Relaxed point defects in LiRbSe (P4/nmm)

Each is one defect in a periodic cell, named by the atoms that it adds and removes. Nearby atoms may have rearranged, and its site needn't be the most stable one. Unless it was free, the lattice is the bulk crystal's, which may come from another functional.

One interstitial Se atom (Li16Rb16Se17, charge -2), relaxed in r2SCAN+rVV10:
49
Lattice="0 9.1512 -7.4438 9.1512 0 -7.4438 -9.1512 0 -7.4438" pbc="T T T"
Rb -1.002 8.138 -19.922
Rb 0.853 5.711 -17.333
Se -1.32 3.512 -16.385
Se -5.721 8.082 -16.285
Se -1.033 8.085 -16.334
Se 3.429 7.978 -15.999
Li 1.014 3.574 -14.97
Li 3.433 5.742 -14.871
Li -1.244 5.813 -14.916
Li 1.141 8.054 -14.898
Li 5.716 8.054 -14.897
Li -7.278 8.229 -14.165
Li -4.154 8.227 -14.177
Se 0.793 1.445 -13.848
Se -3.43 5.666 -13.622
Se 1.062 5.766 -13.547
Se 5.792 5.767 -13.547
Rb -1.292 8.147 -12.481
Rb -5.726 3.218 -12.395
Rb 3.428 3.346 -12.43
Rb -1.219 3.48 -12.357
Rb 3.427 8.013 -12.377
Se -5.712 9.075 -12.405
Rb -5.725 6.316 -11.436
Rb 1.309 1.081 -10.235
Rb 5.555 1.086 -10.23
Rb 1.169 5.911 -9.995
Rb 5.695 5.904 -9.992
Rb -3.39 1.136 -9.869
Rb -3.14 5.724 -9.906
Se -0.97 3.523 -8.938
Se -5.721 3.584 -8.891
Se -1.257 8.09 -8.886
Se 3.429 3.478 -8.847
Li -0.945 1.246 -7.626
Li 7.81 1.241 -7.615
Li 3.429 1.136 -7.487
Li 1.191 3.442 -7.546
Li 5.671 3.435 -7.543
Li -3.307 3.583 -7.537
Li -1.047 5.818 -7.476
Li 3.429 5.755 -7.49
Li -5.703 1.182 -7.204
Se -3.083 1.447 -6.426
Se 1.137 5.668 -6.177
Se 1.173 1.165 -6.103
Se 5.684 1.164 -6.097
Rb -1.079 3.481 -4.925
Rb 1.104 1.134 -2.416

One interstitial Se atom (Li16Rb16Se17, charge -1, atomic moments summing to 0.6 μB), loosely relaxed in r2SCAN+rVV10:
49
Lattice="0 9.1512 -7.4438 9.1512 0 -7.4438 -9.1512 0 -7.4438" pbc="T T T"
Rb -1.11 8.099 -19.884
Rb 0.915 5.681 -17.305
Se -1.287 3.493 -16.332
Se -5.724 8.092 -16.339
Se -1.051 8.064 -16.323
Se 3.411 7.993 -16.038
Li 0.995 3.513 -14.917
Li 3.411 5.748 -14.875
Li -1.236 5.804 -14.909
Li 1.134 8.045 -14.895
Li 5.7 8.047 -14.906
Li -3.994 8.143 -14.437
Li -7.354 8.22 -14.341
Se 0.823 1.356 -13.749
Se -3.441 5.684 -13.621
Se 1.062 5.75 -13.555
Se 5.758 5.753 -13.56
Rb -5.73 3.292 -12.368
Rb 3.4 3.445 -12.4
Rb 3.416 8.016 -12.38
Rb -1.263 8.093 -12.412
Rb -1.231 3.477 -12.328
Rb -5.718 6.565 -11.488
Rb 1.368 1.065 -10.268
Rb 5.608 1.13 -10.087
Rb 1.135 5.871 -9.978
Rb 5.702 5.867 -9.999
Rb -3.375 1.139 -9.927
Rb -3.207 5.677 -9.883
Se -5.732 3.53 -8.858
Se -1.257 8.052 -8.859
Se -1.033 3.466 -8.839
Se 3.41 3.484 -8.827
Li -0.904 1.159 -7.608
Li 7.832 1.198 -7.552
Li 3.41 1.149 -7.461
Li 1.182 3.433 -7.512
Li 5.67 3.439 -7.519
Li -3.369 3.569 -7.502
Li 3.425 5.747 -7.51
Li -1.069 5.822 -7.453
Li -5.807 1.249 -7.396
Se -3.09 1.411 -6.344
Se 1.149 5.739 -6.157
Se 1.167 1.166 -6.075
Se 5.662 1.17 -6.107
Se -5.374 0.159 -5.156
Rb -1.064 3.516 -4.905
Rb 1.05 1.124 -2.462

Se in place of one Rb atom (Li16Rb15Se17, charge +1), loosely relaxed in r2SCAN+rVV10:
48
Lattice="0 9.1512 -7.4438 9.1512 0 -7.4438 -9.1512 0 -7.4438" pbc="T T T"
Rb -1.018 8.139 -19.664
Rb 1.149 5.733 -17.439
Se -1.177 3.397 -16.267
Se -5.719 7.962 -16.291
Se -1.181 7.964 -16.217
Se 3.485 7.958 -16.223
Li 1.151 8.1 -15.061
Li 1.151 3.416 -14.966
Li -1.136 5.697 -14.933
Li 3.436 5.704 -14.931
Li -3.46 7.969 -14.917
Li 5.747 7.962 -14.909
Li -5.794 5.905 -14.794
Li -3.139 3.355 -14.715
Se 1.15 1.122 -13.723
Se -3.509 5.621 -13.634
Se 5.795 5.629 -13.599
Se 1.146 5.685 -13.622
Rb -1.009 3.345 -12.367
Rb 3.301 3.351 -12.362
Rb -1.169 7.934 -12.419
Rb 3.459 7.936 -12.411
Rb -5.683 3.377 -12.288
Rb -5.837 8.132 -12.235
Rb -3.417 5.688 -10.054
Rb 1.137 5.834 -10.125
Rb -3.402 1.088 -10.015
Rb 5.692 1.083 -10.014
Rb 5.71 5.687 -10.026
Se 1.15 2.32 -9.729
Se -1.148 7.958 -8.857
Se -0.842 3.308 -8.827
Se 3.141 3.319 -8.809
Se -5.674 3.404 -8.831
Li -1.031 0.994 -7.463
Li 3.327 0.986 -7.46
Li -5.723 1.085 -7.516
Li 8.017 1.075 -7.514
Li 1.142 8.01 -7.506
Li -3.725 3.374 -7.26
Li -1.084 5.919 -7.332
Li 1.142 3.386 -7.121
Se -3.432 1.125 -6.154
Se 5.724 1.121 -6.151
Se 1.144 5.716 -6.084
Se 1.149 1.103 -6.019
Rb -1.174 3.377 -4.847
Rb 1.147 1.119 -2.552

Se in place of one Rb atom (Li16Rb15Se17, charge +3), loosely relaxed in r2SCAN+rVV10:
48
Lattice="0 9.1512 -7.4438 9.1512 0 -7.4438 -9.1512 0 -7.4438" pbc="T T T"
Rb -0.974 8.175 -19.704
Rb 1.143 5.719 -17.519
Se -1.151 3.438 -16.338
Se -5.707 7.993 -16.335
Se -0.959 8.182 -16.216
Se 3.18 8.248 -16.235
Li 1.149 3.409 -15
Li -1.089 5.557 -14.858
Li 1.124 7.711 -14.869
Li -3.59 8.056 -14.857
Li -3.161 3.382 -14.794
Li 3.406 5.531 -14.834
Li -5.764 5.984 -14.794
Li 5.922 8.03 -14.825
Se 1.149 1.142 -13.79
Se -3.445 5.703 -13.725
Se 5.727 5.718 -13.659
Se 1.152 5.653 -13.566
Rb -5.652 3.489 -12.379
Rb -1.216 7.93 -12.394
Rb 3.504 7.925 -12.375
Rb -0.964 3.267 -12.287
Rb 3.291 3.288 -12.314
Rb -5.882 8.188 -12.286
Rb -3.426 1.142 -10.076
Rb 5.731 1.135 -10.068
Rb -3.438 5.725 -10.09
Rb 1.14 5.723 -10.068
Rb 5.765 5.757 -9.98
Se -5.694 3.451 -8.898
Se -1.163 7.981 -8.903
Se 3.084 3.072 -8.842
Se -0.88 3.156 -8.801
Se 1.175 1.188 -8.71
Li -5.737 1.142 -7.557
Li 8.04 1.132 -7.557
Li 1.137 8.036 -7.558
Li -1.437 1.111 -7.422
Li 3.734 1.099 -7.386
Li -3.626 3.4 -7.384
Li 1.112 3.731 -7.383
Li -1.116 5.923 -7.378
Se 1.145 1.133 -6.338
Se -3.496 1.146 -6.12
Se 5.794 1.141 -6.12
Se 1.147 5.792 -6.119
Rb -1.222 3.498 -4.93
Rb 1.147 1.143 -2.614

Se in place of one Rb atom (Li16Rb15Se17, charge -1), relaxed in r2SCAN+rVV10:
48
Lattice="0 9.1512 -7.4438 9.1512 0 -7.4438 -9.1512 0 -7.4438" pbc="T T T"
Rb -1.129 8.036 -19.969
Rb 1.115 5.851 -17.401
Se -1.142 3.443 -16.303
Se -5.725 8.025 -16.302
Se 3.58 7.958 -16.127
Se -1.399 7.77 -15.95
Li 1.266 8.293 -15.095
Li -3.4 3.45 -14.877
Li 1.183 3.447 -14.948
Li 3.467 5.699 -14.862
Li -5.718 5.766 -14.878
Li 5.751 8.005 -14.872
Li -1.068 5.464 -14.732
Li -3.705 8.101 -14.732
Se 1.156 1.171 -13.761
Se -3.392 5.777 -13.577
Se 1.165 5.671 -13.52
Se 5.696 5.714 -13.474
Rb -5.689 3.477 -12.39
Rb -1.119 8.05 -12.385
Rb 3.432 8.042 -12.399
Rb 3.322 3.339 -12.234
Rb -0.943 3.16 -12.09
Rb -6.008 8.226 -12.091
Rb -3.413 5.756 -10.072
Rb -3.317 1.13 -9.958
Rb 5.692 1.151 -9.994
Rb 1.136 5.708 -9.995
Rb 5.661 5.678 -10.019
Se 0.061 0.078 -9.771
Se -5.694 3.474 -8.87
Se 3.455 3.471 -8.763
Se -1.142 8.026 -8.815
Se -1.209 3.597 -8.682
Li 3.349 1.179 -7.574
Li -0.878 1.282 -7.649
Li 1.162 3.37 -7.571
Li -5.721 1.199 -7.505
Li 8.011 1.197 -7.51
Li 1.18 8.027 -7.511
Li -3.469 3.485 -7.418
Li -1.164 5.767 -7.429
Se -3.497 1.183 -6.077
Se 5.743 1.196 -6.112
Se 1.178 5.759 -6.112
Se 1.168 1.186 -6.046
Rb -1.128 3.448 -4.953
Rb 1.159 1.176 -2.569

Se in place of one Rb atom (Li16Rb15Se17, charge -3), loosely relaxed in r2SCAN+rVV10:
48
Lattice="0 9.1512 -7.4438 9.1512 0 -7.4438 -9.1512 0 -7.4438" pbc="T T T"
Rb -0.855 8.28 -19.469
Rb 1.148 5.789 -17.359
Se -1.146 3.437 -16.312
Se -5.708 7.996 -16.315
Se -1.322 7.824 -16.023
Se 3.613 7.827 -16.03
Li 1.14 8.478 -15.559
Li 1.151 3.424 -14.94
Li -3.313 3.449 -14.745
Li -1.162 5.605 -14.747
Li 3.46 5.609 -14.746
Li -5.695 5.825 -14.746
Li -3.544 7.982 -14.745
Li 5.835 7.982 -14.745
Se 1.148 1.141 -13.946
Se 1.148 5.551 -13.441
Se -3.429 5.714 -13.383
Se 5.722 5.719 -13.372
Rb -5.765 3.365 -12.516
Rb -1.096 8.06 -12.51
Rb 3.389 8.065 -12.517
Rb 3.148 3.148 -12.025
Rb -0.853 3.152 -12.029
Rb -6.005 8.285 -12.027
Se 1.137 1.139 -10.028
Rb -3.43 5.72 -10.009
Rb 5.721 5.713 -9.996
Rb -3.351 1.139 -9.905
Rb 5.65 1.141 -9.905
Rb 1.148 5.642 -9.915
Se -5.707 3.439 -8.876
Se -1.149 7.993 -8.873
Se -1.325 3.609 -8.584
Se 3.614 3.605 -8.579
Li 2.914 1.143 -8.168
Li -0.638 1.138 -8.146
Li 1.144 2.954 -8.117
Li -5.722 1.141 -7.496
Li 8.019 1.139 -7.493
Li 1.147 8.01 -7.497
Li -3.544 3.455 -7.301
Li -1.168 5.826 -7.304
Se 1.142 1.141 -6.166
Se -3.604 1.142 -5.992
Se 5.902 1.141 -5.989
Se 1.146 5.882 -5.998
Rb -1.097 3.373 -5.07
Rb 1.149 1.141 -2.601

Se in place of one Rb atom (Li16Rb15Se17, charge +2, atomic moments summing to 0.6 μB), loosely relaxed in r2SCAN+rVV10:
48
Lattice="0 9.1512 -7.4438 9.1512 0 -7.4438 -9.1512 0 -7.4438" pbc="T T T"
Rb -1.031 8.13 -19.675
Rb 1.15 5.728 -17.454
Se -1.18 3.397 -16.256
Se -5.718 7.965 -16.271
Se -1.167 7.97 -16.211
Se 3.466 7.953 -16.182
Li 1.149 3.439 -14.996
Li 1.132 8.151 -15.043
Li -1.143 5.676 -14.941
Li 3.479 5.665 -14.921
Li -3.466 7.973 -14.912
Li 5.746 7.964 -14.883
Li -5.792 5.897 -14.777
Li -3.166 3.363 -14.719
Se 1.141 1.132 -13.756
Se -3.483 5.641 -13.654
Se 1.156 5.719 -13.675
Se 5.793 5.628 -13.606
Rb -1 3.356 -12.386
Rb 3.299 3.351 -12.372
Rb 3.473 7.945 -12.391
Rb -1.169 7.955 -12.399
Rb -5.683 3.38 -12.281
Rb -5.847 8.149 -12.224
Rb -3.427 5.707 -10.063
Rb 1.144 5.81 -10.139
Rb -3.391 1.093 -10.021
Rb 5.678 1.09 -10.011
Rb 5.713 5.689 -10.015
Se 1.138 2.207 -9.712
Se -0.828 3.306 -8.877
Se 3.112 3.293 -8.873
Se -5.673 3.4 -8.815
Se -1.154 7.966 -8.821
Li -5.689 1.094 -7.513
Li 7.974 1.09 -7.511
Li 1.153 7.965 -7.487
Li -1.032 1.018 -7.445
Li 3.311 1.009 -7.438
Li -3.684 3.366 -7.274
Li -1.069 5.892 -7.321
Li 1.139 3.384 -7.148
Se -3.418 1.122 -6.158
Se 5.708 1.13 -6.156
Se 1.153 5.71 -6.081
Se 1.143 1.102 -5.996
Rb -1.176 3.38 -4.826
Rb 1.146 1.119 -2.567

Se in place of one Rb atom (Li16Rb15Se17, charge -2, atomic moments summing to 0.6 μB), loosely relaxed in r2SCAN+rVV10:
48
Lattice="0 9.1512 -7.4438 9.1512 0 -7.4438 -9.1512 0 -7.4438" pbc="T T T"
Rb -1.05 8.027 -19.787
Rb 1.169 5.864 -17.439
Se -1.122 3.464 -16.311
Se -5.677 8.015 -16.324
Se -1.251 7.857 -16.024
Se 3.6 7.882 -16.047
Li 1.186 3.463 -14.981
Li 1.167 8.017 -14.979
Li -1.091 1.184 -14.929
Li -3.342 3.424 -14.802
Li -1.122 5.571 -14.755
Li 3.499 5.657 -14.808
Li -5.689 5.78 -14.831
Li 5.809 8.011 -14.795
Li -3.575 8.044 -14.749
Se 1.198 1.169 -13.887
Se -3.424 5.724 -13.488
Se 1.168 5.677 -13.503
Se 5.719 5.711 -13.397
Rb -5.659 3.327 -12.476
Rb 3.488 8.152 -12.48
Rb -1.172 8.09 -12.425
Rb 3.239 3.275 -12.158
Rb -5.979 8.222 -12.089
Rb -0.812 3.152 -12.041
Se 0.69 0.599 -10.098
Rb -3.403 5.739 -10.051
Rb 1.15 5.72 -9.99
Rb 5.716 5.709 -9.959
Rb -3.222 1.144 -9.913
Rb 5.653 1.142 -9.839
Se -5.665 3.466 -8.883
Se -1.123 8.012 -8.827
Se 3.462 3.507 -8.709
Se -1.223 3.618 -8.61
Li 2.512 1.104 -8.343
Li -0.556 1.22 -7.984
Li -5.683 1.172 -7.518
Li 1.139 3.504 -7.485
Li 1.197 8.02 -7.52
Li -3.482 3.458 -7.353
Li -1.168 5.795 -7.366
Se 1.13 1.16 -6.1
Se 1.188 5.758 -6.083
Se -3.592 1.154 -5.985
Se 5.946 1.182 -6.014
Rb -1.163 3.363 -4.974
Rb 1.175 1.167 -2.584

Se in place of one Li atom (Li15Rb16Se17, charge +1), loosely relaxed in r2SCAN+rVV10:
48
Lattice="0 9.1512 -7.4438 9.1512 0 -7.4438 -9.1512 0 -7.4438" pbc="T T T"
Rb -1.16 7.984 -19.779
Rb 1.084 5.77 -17.494
Se -5.722 7.73 -16.34
Se 3.432 7.985 -16.262
Se -1.113 3.398 -16.234
Se -1.158 8 -16.239
Li -3.478 7.877 -14.978
Li 1.016 3.55 -14.852
Li -1.151 5.714 -14.885
Li 3.435 5.813 -14.865
Li 1.138 7.996 -14.901
Li 5.724 7.996 -14.898
Se 1.088 1.144 -13.561
Se -3.412 5.695 -13.561
Se 1.143 5.713 -13.561
Se 5.721 5.716 -13.556
Rb -5.721 3.4 -12.423
Rb -5.72 7.967 -12.43
Rb -1.198 3.418 -12.287
Rb -1.131 7.99 -12.334
Rb 3.431 8.009 -12.339
Rb 3.428 3.745 -12.03
Rb -3.363 5.781 -10.055
Rb 1.152 1.122 -10.023
Rb 5.712 1.123 -10.014
Rb 1.06 5.637 -10.017
Rb 5.8 5.634 -10.017
Rb -3.551 1.064 -9.928
Se -5.702 3.63 -8.94
Se -1.172 3.399 -8.789
Se -1.132 7.999 -8.791
Se 3.428 3.349 -8.679
Li -1.055 1.121 -7.537
Li 7.912 1.121 -7.538
Li 3.428 5.633 -7.49
Li 1.186 7.88 -7.53
Li 3.425 1.084 -7.436
Li 1.12 3.397 -7.433
Li 5.738 3.394 -7.433
Li -3.314 3.561 -7.419
Li -1.139 5.713 -7.437
Se -5.715 1.854 -7.141
Se 1.122 1.108 -6.098
Se 5.741 1.106 -6.097
Se -3.382 1.153 -6.106
Se 1.124 5.696 -6.113
Rb -1.093 3.417 -4.847
Rb 1.271 1.071 -2.477

Se in place of one Li atom (Li15Rb16Se17, charge +3), loosely relaxed in r2SCAN+rVV10:
48
Lattice="0 9.1512 -7.4438 9.1512 0 -7.4438 -9.1512 0 -7.4438" pbc="T T T"
Rb -1.182 7.96 -19.784
Rb 1.097 5.739 -17.448
Se -1.144 3.414 -16.229
Se -1.16 8.009 -16.231
Se 3.427 7.972 -16.21
Se -5.732 8.051 -16.169
Li 1.01 3.555 -14.892
Li -1.152 5.712 -14.891
Li -3.31 7.873 -14.889
Li 1.136 8 -14.89
Li 5.713 7.998 -14.891
Li 3.423 5.872 -14.76
Se 1.19 1.131 -13.608
Se -3.449 5.719 -13.551
Se 1.145 5.706 -13.551
Se 5.702 5.705 -13.553
Rb -5.725 3.374 -12.329
Rb -1.177 3.463 -12.335
Rb -1.124 7.959 -12.334
Rb 3.422 8.048 -12.329
Rb 3.42 3.548 -12.235
Rb -5.726 7.876 -12.237
Rb -3.318 1.134 -10.103
Rb 1.184 1.133 -10.009
Rb 5.662 1.139 -10.008
Rb -3.399 5.739 -9.998
Rb 1.097 5.681 -9.996
Rb 5.75 5.685 -10.001
Se -1.16 3.414 -8.784
Se 3.421 3.449 -8.769
Se -1.144 8.009 -8.785
Se -5.724 3.376 -8.731
Li -0.988 1.135 -7.578
Li 7.833 1.137 -7.579
Se -5.73 1.136 -7.449
Li 3.424 1.136 -7.447
Li 1.134 3.425 -7.446
Li 5.711 3.424 -7.446
Li -3.318 3.547 -7.447
Li -1.152 5.71 -7.447
Li 1.012 7.875 -7.446
Li 3.424 5.545 -7.315
Se -3.493 1.139 -6.163
Se 1.109 1.14 -6.124
Se 5.738 1.133 -6.126
Se 1.145 5.719 -6.108
Rb -1.124 3.465 -4.897
Rb 1.015 1.139 -2.657

Se in place of one Li atom (Li15Rb16Se17, charge -1), loosely relaxed in r2SCAN+rVV10:
48
Lattice="0 9.1512 -7.4438 9.1512 0 -7.4438 -9.1512 0 -7.4438" pbc="T T T"
Rb -1.218 8.023 -19.701
Rb 1.132 5.797 -17.455
Se -5.533 7.721 -16.601
Se -1.098 3.417 -16.229
Se -1.13 8.009 -16.214
Se 3.47 8.063 -16.183
Li -3.407 3.449 -14.895
Li 1.168 3.429 -14.897
Li -1.129 5.732 -14.897
Li 3.446 5.766 -14.931
Li -3.446 8.037 -14.893
Li 1.156 8.015 -14.891
Li 5.753 8.035 -14.884
Li -1.127 1.188 -14.819
Se 1.152 5.739 -13.58
Se 5.748 5.725 -13.57
Se -3.446 5.767 -13.568
Se 0.808 1.432 -13.096
Rb 3.489 3.245 -12.593
Rb 3.467 8.007 -12.482
Rb -5.691 3.462 -12.355
Rb -1.06 7.993 -12.329
Rb -1.31 3.588 -12.229
Rb -5.673 8.029 -12.238
Rb 1.177 5.602 -10.119
Rb 5.845 5.59 -10.093
Rb 5.758 1.172 -9.989
Rb -3.407 5.79 -10.019
Rb -3.6 1.193 -9.765
Rb 1.152 1.176 -9.834
Se -5.714 3.682 -8.907
Se 3.482 3.429 -8.823
Se -1.134 3.459 -8.763
Se -1.161 8.009 -8.804
Li -3.411 3.451 -7.452
Li 3.475 5.72 -7.515
Li 0.929 7.695 -7.515
Se -6.714 0.31 -7.358
Li -1.094 1.151 -7.409
Li 3.487 1.191 -7.445
Li 1.176 3.459 -7.45
Li -1.165 5.693 -7.448
Se 1.204 1.174 -6.153
Se 5.721 1.184 -6.073
Se 1.154 5.686 -6.091
Se -3.183 1.14 -6.001
Rb -1.078 3.449 -4.877
Rb 1.192 1.176 -2.665

Se in place of one Li atom (Li15Rb16Se17, charge -3), relaxed in r2SCAN+rVV10:
48
Lattice="0 9.1512 -7.4438 9.1512 0 -7.4438 -9.1512 0 -7.4438" pbc="T T T"
Rb -1.276 7.905 -19.727
Rb 1.034 5.859 -17.499
Se -1.058 3.392 -16.16
Se -1.24 8.028 -16.163
Se 3.43 8.049 -16.192
Li 3.436 5.665 -15.055
Li -7.53 8.304 -15.019
Li -3.4 3.467 -14.897
Li -1.153 5.713 -14.891
Li 1.1 7.959 -14.894
Li 5.76 7.975 -14.875
Li -3.879 8.401 -14.871
Li 1.498 2.977 -14.819
Li -1.088 1.16 -14.703
Se 1.165 5.621 -13.635
Se 5.688 5.642 -13.625
Se -3.487 5.829 -13.632
Se 0.605 1.229 -12.862
Rb -5.722 3.517 -12.583
Rb 3.42 7.918 -12.6
Rb 3.438 3.23 -12.255
Rb -0.978 7.89 -12.269
Rb -1.379 3.576 -12.229
Rb -5.774 8.226 -12.239
Rb -3.641 1.104 -10.087
Rb 1.013 5.497 -10.102
Rb 5.838 5.551 -10.079
Rb -3.317 5.905 -10.063
Rb 1.048 1.142 -9.722
Rb 5.811 1.13 -9.746
Se 3.405 7.45 -9.454
Se -5.689 3.931 -9.415
Se 3.435 3.37 -8.753
Se -1.255 3.39 -8.682
Se -1.031 8.041 -8.697
Li 3.432 5.74 -7.628
Se -5.765 1.099 -7.451
Li -3.899 2.967 -7.472
Li 3.43 1.138 -7.444
Li 1.104 3.463 -7.442
Li -1.147 5.718 -7.447
Li -1.204 1.132 -7.277
Se 1.183 5.809 -6.193
Se 1.184 1.142 -6.139
Se 5.668 1.147 -6.14
Se -2.941 1.135 -5.477
Rb -0.997 3.549 -4.845
Rb 1.334 1.161 -2.649

Se in place of one Li atom (Li15Rb16Se17, charge +2, atomic moments summing to 0.6 μB), loosely relaxed in r2SCAN+rVV10:
48
Lattice="0 9.1512 -7.4438 9.1512 0 -7.4438 -9.1512 0 -7.4438" pbc="T T T"
Rb -1.167 7.979 -19.787
Rb 1.085 5.76 -17.459
Se -5.72 7.882 -16.257
Se -1.132 3.413 -16.243
Se -1.153 8.005 -16.237
Se 3.432 7.969 -16.245
Li 0.983 3.555 -14.866
Li -1.159 5.719 -14.885
Li -3.41 7.876 -14.941
Li 1.142 8.002 -14.892
Li 5.721 8.001 -14.892
Li 3.431 5.85 -14.793
Se 1.108 1.145 -13.597
Se -3.428 5.708 -13.542
Se 1.146 5.708 -13.549
Se 5.715 5.709 -13.549
Rb -5.719 3.394 -12.388
Rb -1.189 3.44 -12.314
Rb -5.719 7.941 -12.334
Rb -1.121 7.98 -12.344
Rb 3.43 8.029 -12.326
Rb 3.428 3.59 -12.155
Rb -3.426 1.087 -10.02
Rb 1.175 1.128 -10.012
Rb 5.689 1.132 -10.008
Rb 1.108 5.677 -10.005
Rb 5.755 5.674 -10.004
Rb -3.372 5.764 -10.016
Se -1.156 3.413 -8.796
Se -5.712 3.506 -8.799
Se -1.137 8.005 -8.793
Se 3.429 3.411 -8.746
Li -1.013 1.132 -7.555
Li 7.875 1.133 -7.554
Li 1.121 7.882 -7.495
Li 3.43 1.113 -7.446
Li 1.137 3.421 -7.446
Li 5.723 3.419 -7.445
Li -3.277 3.555 -7.424
Li 3.43 5.637 -7.415
Li -1.131 5.72 -7.441
Se -5.718 1.54 -7.272
Se 1.127 1.131 -6.108
Se 5.735 1.127 -6.109
Se -3.397 1.156 -6.15
Se 1.14 5.709 -6.098
Rb -1.101 3.443 -4.87
Rb 1.14 1.088 -2.572

Se in place of one Li atom (Li15Rb16Se17, charge -2, atomic moments summing to 0.6 μB), relaxed in r2SCAN+rVV10:
48
Lattice="0 9.1512 -7.4438 9.1512 0 -7.4438 -9.1512 0 -7.4438" pbc="T T T"
Rb -1.377 7.843 -19.6
Rb 1.166 5.92 -17.568
Se -1.049 3.42 -16.265
Se 3.513 8.042 -16.204
Se -1.17 7.954 -16.129
Li 1.343 3.477 -15.174
Li 3.482 5.738 -14.996
Li -3.349 3.383 -14.883
Li -1.117 5.665 -14.915
Li 1.162 7.924 -14.864
Li -3.494 7.966 -14.937
Li 5.805 8.041 -14.884
Li -0.622 1.136 -14.729
Se 1.17 5.664 -13.611
Se 5.694 5.673 -13.607
Se -3.459 5.756 -13.592
Rb 3.325 3.185 -12.46
Rb -5.701 3.474 -12.465
Rb 3.454 7.951 -12.466
Rb -5.821 8.232 -12.472
Se 0.5 1.143 -12.383
Rb -1.094 7.964 -12.379
Rb -1.384 3.579 -12.168
Rb 1.165 5.503 -10.126
Rb 5.809 5.521 -10.094
Rb -3.342 5.898 -10.091
Rb 5.825 1.136 -9.939
Rb -3.609 1.135 -9.78
Rb 1.152 1.138 -9.468
Se -5.614 3.798 -9.165
Se 3.541 7.621 -9.165
Se 3.512 3.38 -8.756
Se -1.051 8.005 -8.821
Se -1.17 3.467 -8.687
Li 1.337 7.941 -7.73
Li 3.484 5.684 -7.552
Li -3.498 3.457 -7.495
Li -1.121 5.759 -7.474
Li -1.174 1.139 -7.379
Li 3.534 1.135 -7.403
Li 1.157 3.497 -7.423
Se -7.09 1.13 -7.25
Se 1.166 5.758 -6.174
Se 1.176 1.137 -6.129
Se 5.706 1.136 -6.065
Se -3.253 1.14 -5.995
Rb -1.096 3.464 -4.934
Rb 1.244 1.134 -2.801

Rb in place of one Se atom (Li16Rb17Se15, charge +1), loosely relaxed in r2SCAN+rVV10:
48
Lattice="0 9.1512 -7.4438 9.1512 0 -7.4438 -9.1512 0 -7.4438" pbc="T T T"
Rb -1.258 7.897 -19.686
Rb 1.143 5.886 -17.533
Se -1.097 3.389 -16.191
Se -1.172 7.978 -16.163
Se 3.464 7.977 -16.154
Se -5.764 8.054 -16.191
Li 1.14 3.957 -15.171
Li -3.465 3.465 -14.854
Li -5.688 5.689 -14.854
Li -1.173 5.753 -14.855
Li -3.397 7.978 -14.855
Li 3.46 5.752 -14.849
Li 1.142 8.012 -14.849
Li 5.69 7.983 -14.849
Rb 1.139 1.141 -14.069
Se -3.43 5.722 -13.549
Se 5.722 5.721 -13.54
Se 1.142 5.76 -13.537
Rb -5.728 3.429 -12.308
Rb -1.135 8.016 -12.305
Rb 3.426 8.017 -12.317
Rb 3.543 3.545 -12.243
Rb -1.267 3.558 -12.229
Rb -5.595 7.885 -12.227
Rb -3.267 1.141 -10.088
Rb 5.556 1.15 -10.085
Rb 1.15 5.556 -10.089
Rb -3.431 5.723 -9.929
Rb 5.72 5.721 -9.946
Rb 1.148 1.145 -9.704
Se -5.767 3.386 -8.726
Se -1.172 3.464 -8.709
Se 3.462 3.464 -8.721
Se -1.095 8.056 -8.728
Li -5.194 1.141 -7.727
Li 7.479 1.151 -7.73
Li 1.15 7.482 -7.73
Li -1.138 1.141 -7.406
Li 3.43 1.151 -7.405
Li 1.15 3.433 -7.405
Li -3.4 3.459 -7.406
Li -1.168 5.692 -7.405
Se -3.389 1.142 -6.094
Se 1.145 1.147 -6.095
Se 5.681 1.151 -6.09
Se 1.148 5.685 -6.089
Rb -1.135 3.428 -4.872
Rb 1.146 1.146 -2.7

Rb in place of one Se atom (Li16Rb17Se15, charge +3), loosely relaxed in r2SCAN+rVV10:
48
Lattice="0 9.1512 -7.4438 9.1512 0 -7.4438 -9.1512 0 -7.4438" pbc="T T T"
Rb -1.275 7.876 -19.729
Rb 1.147 5.837 -17.525
Se -1.15 8 -16.202
Se 3.439 8.001 -16.208
Se -1.065 3.358 -16.101
Se -5.794 8.088 -16.103
Li 1.143 4.059 -15.226
Li -3.485 3.461 -14.837
Li -5.693 5.667 -14.839
Li -1.171 5.776 -14.838
Li 3.463 5.772 -14.842
Li -3.375 7.983 -14.837
Li 1.147 7.996 -14.847
Li 5.668 7.981 -14.84
Rb 1.146 1.145 -14.186
Se -3.432 5.722 -13.534
Se 1.146 5.71 -13.487
Se 5.722 5.722 -13.536
Rb -5.728 3.423 -12.265
Rb -1.274 3.56 -12.286
Rb 3.568 3.565 -12.283
Rb -5.59 7.881 -12.289
Rb -1.136 8.021 -12.263
Rb 3.426 8.017 -12.266
Rb -3.316 1.148 -10.076
Rb 5.605 1.142 -10.079
Rb 1.142 5.605 -10.07
Rb -3.429 5.721 -9.911
Rb 5.72 5.721 -9.913
Rb 1.144 1.145 -9.779
Se -1.151 3.44 -8.766
Se 3.442 3.441 -8.758
Se -5.799 3.355 -8.66
Se -1.064 8.09 -8.659
Li -5.092 1.145 -7.779
Li 7.383 1.148 -7.781
Li 1.148 7.383 -7.78
Li -1.16 1.147 -7.403
Li 3.448 1.144 -7.403
Li -3.379 3.462 -7.397
Li 1.143 3.45 -7.404
Li -1.17 5.669 -7.398
Se 1.144 1.147 -6.168
Se -3.444 1.147 -6.034
Se 5.734 1.146 -6.038
Se 1.144 5.734 -6.033
Rb -1.137 3.427 -4.826
Rb 1.147 1.144 -2.776
